Relaxed point defects in AsSb3Ga4 (Pmn21)

Each is one defect in a periodic cell, named by the atoms that it adds and removes. Nearby atoms may have rearranged, and its site needn't be the most stable one. Unless it was free, the lattice is the bulk crystal's, which may come from another functional.

Ga in place of one Sb atom (As12Ga49Sb35, charge -2), relaxed in r2SCAN+rVV10:
96
Lattice="8.4389 7.3019 -6.9655 -8.4389 7.3019 -6.9655 0 14.6038 6.9655" pbc="T T T"
Sb -2.094 12.194 -11.335
Sb 2.098 12.191 -11.332
As 0.001 15.862 -11.318
Ga 0.003 13.552 -10.49
Ga 0.006 20.88 -10.272
Sb -6.32 9.711 -7.85
Sb 6.324 9.707 -7.851
Sb -2.118 9.718 -7.846
Sb 2.124 9.723 -7.844
As -4.223 13.358 -7.842
Sb 0.005 13.441 -7.841
As 4.232 13.359 -7.842
Sb -2.133 17.052 -7.823
Sb 2.139 17.059 -7.823
Ga -0.004 20.729 -7.847
Ga -2.03 19.626 -7.097
Ga 2.032 19.635 -7.101
Ga -4.217 8.372 -7.002
Ga 4.219 8.371 -7.002
Ga -6.22 12.201 -6.977
Ga -2.202 12.217 -7.007
Ga 2.213 12.221 -7.005
Ga 6.229 12.198 -6.976
Ga -4.202 15.669 -7.007
Ga 4.206 15.67 -7.007
Ga 0.01 22.934 -6.861
Ga 0.003 8.548 -6.826
Ga 0.005 15.881 -6.842
Sb -2.095 4.895 -4.366
Sb 2.098 4.892 -4.366
Sb -4.223 8.487 -4.359
As 0.001 8.547 -4.36
Sb 4.228 8.486 -4.359
Sb -2.099 12.204 -4.365
Sb 2.103 12.204 -4.362
Sb -4.223 15.786 -4.357
Sb 4.227 15.787 -4.356
As 0.002 15.855 -4.365
Sb -2.098 19.499 -4.41
Sb 2.1 19.497 -4.413
Sb -4.211 23.081 -4.375
As 0.002 23.143 -4.372
Sb 4.214 23.08 -4.375
Sb -6.374 12.221 -4.347
Sb 6.382 12.224 -4.347
Ga 0.003 6.244 -3.51
Ga -6.423 9.723 -3.5
Ga -2.013 9.705 -3.522
Ga 2.016 9.703 -3.523
Ga 6.427 9.727 -3.5
Ga 0.002 13.552 -3.523
Ga -6.445 16.994 -3.513
Ga -2.014 17.022 -3.53
Ga 2.017 17.022 -3.53
Ga 6.45 16.996 -3.512
Ga 0.003 20.833 -3.536
Ga -1.996 24.294 -3.527
Ga 2 24.291 -3.525
Ga 4.195 20.646 -3.351
Ga -4.221 6.056 -3.339
Ga 4.224 6.055 -3.341
Ga -4.231 13.354 -3.329
Ga 4.238 13.354 -3.328
Ga -4.197 20.646 -3.349
Sb 0.003 6.113 -0.869
Sb -2.123 9.713 -0.879
Sb 2.126 9.714 -0.878
As -4.242 13.347 -0.864
As 4.247 13.344 -0.864
Sb 0.002 13.417 -0.873
Sb -6.355 16.994 -0.867
Sb -2.119 17.014 -0.882
Sb 2.129 17.017 -0.882
Sb 6.366 16.989 -0.867
As -4.213 20.675 -0.879
Sb 0.003 20.727 -0.882
As 4.221 20.674 -0.88
Ga -4.23 15.665 -0.068
Ga 4.238 15.663 -0.069
Ga -6.212 19.486 -0.052
Ga 6.222 19.483 -0.056
Ga -2.224 12.221 -0.046
Ga 2.228 12.222 -0.045
Ga -2.204 19.515 -0.046
Ga 2.212 19.517 -0.046
Ga 0.003 1.236 0.146
Ga 0.002 8.555 0.142
Ga 0.005 15.853 0.133
As 0.002 8.521 2.593
Sb -2.104 12.194 2.602
Sb 2.103 12.192 2.602
As 0 15.842 2.601
Ga 0.001 13.534 3.439
Ga -2.017 16.995 3.435
Ga 2.019 16.991 3.434
Sb 0.004 13.409 6.092

Ga in place of one As atom (As11Ga49Sb36, charge -2), relaxed in r2SCAN+rVV10:
96
Lattice="8.4389 7.3019 -6.9655 -8.4389 7.3019 -6.9655 0 14.6038 6.9655" pbc="T T T"
Sb -2.082 12.18 -11.308
Sb 2.073 12.179 -11.31
Ga 0.004 15.841 -11.321
Ga -0.004 13.613 -10.499
Ga -0.002 20.819 -10.504
Sb -6.333 9.709 -7.87
Sb 6.339 9.706 -7.868
Sb -2.136 17.031 -7.853
Sb -2.126 9.712 -7.845
Sb 2.132 9.713 -7.843
As -4.212 13.372 -7.841
Sb 0.001 13.4 -7.842
As 4.212 13.372 -7.843
Sb 2.138 17.032 -7.85
Sb 0.002 20.716 -7.842
Ga -4.233 8.386 -6.989
Ga 4.239 8.385 -6.987
Ga -6.211 12.199 -6.993
Ga -2.2 12.216 -6.993
Ga 2.204 12.217 -6.991
Ga 6.213 12.196 -6.992
Ga -4.205 15.68 -6.996
Ga 4.207 15.679 -6.995
Ga -2.211 19.503 -6.99
Ga 2.216 19.504 -6.988
Ga 0.001 15.854 -6.856
Ga 0.002 8.563 -6.823
Ga 0.002 23.147 -6.825
Sb -2.113 4.906 -4.362
Sb 2.103 4.903 -4.362
As 0 8.544 -4.359
Sb -4.21 15.807 -4.353
Sb 4.21 15.808 -4.353
As -0.001 15.852 -4.376
Sb -4.229 23.069 -4.367
Sb 4.229 23.069 -4.366
As 0 23.17 -4.357
Sb -4.223 8.522 -4.345
Sb 4.224 8.517 -4.344
Sb -6.317 12.193 -4.346
Sb -2.111 12.194 -4.347
Sb 2.106 12.191 -4.345
Sb 6.311 12.192 -4.346
Sb -2.096 19.522 -4.347
Sb 2.093 19.523 -4.346
Ga -0.004 6.24 -3.518
Ga -6.499 9.669 -3.543
Ga -2.011 9.682 -3.53
Ga 2.013 9.679 -3.531
Ga 6.501 9.665 -3.547
Ga -0.001 13.546 -3.537
Ga -6.434 16.995 -3.52
Ga -2.002 17.019 -3.528
Ga 2.001 17.017 -3.53
Ga 6.433 16.998 -3.519
Ga -0.002 20.874 -3.514
Ga -2.036 24.303 -3.528
Ga 2.036 24.302 -3.527
Ga -4.248 6.08 -3.353
Ga 4.239 6.075 -3.351
Ga -4.23 13.384 -3.339
Ga 4.226 13.383 -3.338
Ga -4.234 20.655 -3.326
Ga 4.232 20.656 -3.325
Sb 0 6.107 -0.865
Sb -2.118 9.704 -0.881
Sb 2.12 9.707 -0.882
As -4.222 13.37 -0.874
Sb 0.002 13.427 -0.883
As 4.224 13.37 -0.874
Sb -6.319 17.028 -0.876
Sb -2.12 17.021 -0.881
Sb 2.123 17.024 -0.882
Sb 6.323 17.027 -0.875
As -4.233 20.675 -0.862
Sb 0 20.734 -0.873
As 4.234 20.674 -0.861
Ga -2.213 12.206 -0.049
Ga 2.217 12.208 -0.046
Ga -4.223 15.673 -0.041
Ga 4.224 15.674 -0.041
Ga -6.254 19.529 -0.022
Ga -2.216 19.523 -0.036
Ga 2.217 19.525 -0.035
Ga 6.258 19.529 -0.02
Ga 0.002 8.543 0.143
Ga 0.003 15.856 0.145
Ga 0.005 1.258 0.222
As -0.001 8.53 2.609
Sb -2.097 12.187 2.591
Sb 2.094 12.185 2.593
As -0.001 15.851 2.605
Ga -0.001 13.535 3.434
Ga -2.023 17.014 3.441
Ga 2.022 17.01 3.439
Sb 0 13.459 6.057
